Relaxed point defects in HgCd4Te5 (R3m)

Each is one defect in a periodic cell, named by the atoms that it adds and removes. Nearby atoms may have rearranged, and its site needn't be the most stable one. Unless it was free, the lattice is the bulk crystal's, which may come from another functional.

One interstitial Pd atom (Cd32Hg8PdTe40), relaxed in r2SCAN+rVV10 with the lattice free:
81
Lattice="4.6027 7.9722 0 4.6246 -7.9848 0.0312 -0.1563 21.3493 -37.6676" pbc="T T T"
Hg 2.156 17.356 -37.643
Te 4.458 13.366 -34.814
Te 2.147 17.362 -34.82
Te 6.763 17.358 -34.814
Te 4.448 21.348 -34.828
Cd 4.454 16.03 -33.89
Cd 2.137 20.027 -33.897
Cd 6.749 20.019 -33.881
Cd 4.436 24.01 -33.897
Te 4.446 16.034 -31.066
Te 2.126 20.034 -31.073
Te 6.738 20.026 -31.057
Te 4.425 24.016 -31.073
Cd 4.44 10.723 -30.11
Cd 2.131 14.721 -30.131
Cd 6.741 14.709 -30.09
Cd 4.426 18.696 -30.131
Te 4.421 10.734 -27.289
Te 2.13 14.736 -27.31
Te 6.744 14.708 -27.269
Te 4.412 18.689 -27.31
Cd 2.09 17.394 -26.352
Cd 4.441 21.352 -26.392
Cd 4.421 13.395 -26.346
Cd 6.719 17.376 -26.346
Te 6.705 9.415 -23.496
Te 4.337 13.38 -23.527
Te 8.999 13.405 -23.538
Te 6.69 17.455 -23.527
Cd 4.422 16.048 -22.675
Cd 4.364 8.112 -22.611
Cd 6.663 12.094 -22.611
Cd 2.006 12.128 -22.424
Pd 5.114 5.019 -20.043
Te 4.48 7.657 -19.813
Te 2.83 11.653 -19.751
Te 7.115 12.221 -19.813
Te 4.289 16.125 -19.824
Hg 5.525 10.097 -18.933
Hg 6.49 14.854 -18.76
Hg 0.362 10.656 -18.702
Hg 2.459 14.288 -18.702
Te 4.701 10.573 -16.135
Te 2.329 6.627 -15.988
Te 4.684 2.592 -15.904
Te 7.001 6.605 -15.904
Cd 4.656 5.283 -15.096
Cd 2.428 9.287 -15.059
Cd 4.678 13.184 -15.059
Cd 6.913 9.295 -15.002
Te 4.639 5.293 -12.253
Te 2.374 9.288 -12.238
Te 6.979 9.257 -12.193
Te 4.649 13.229 -12.238
Cd 4.698 -0.056 -11.3
Cd 2.357 3.954 -11.271
Cd 6.933 3.969 -11.274
Cd 4.658 7.939 -11.271
Te 4.663 -0.035 -8.47
Te 2.345 3.962 -8.455
Te 6.948 3.96 -8.454
Te 4.645 7.946 -8.455
Cd 4.646 2.622 -7.516
Cd 2.331 6.626 -7.522
Cd 6.956 6.623 -7.516
Cd 4.627 10.615 -7.537
Te 2.337 -1.345 -4.696
Te 0.018 2.646 -4.714
Te 4.635 2.634 -4.696
Te 2.322 6.631 -4.703
Cd 2.319 1.318 -3.762
Cd 4.628 5.299 -3.768
Cd 4.635 -2.678 -3.741
Cd 6.938 1.311 -3.741
Te 4.624 -2.672 -0.924
Te 2.311 1.323 -0.943
Te 6.926 1.317 -0.924
Te 4.617 5.306 -0.948
Hg 4.613 -0.007 0.014
Hg 2.305 3.987 -0.002
Hg 4.603 7.967 -0.002
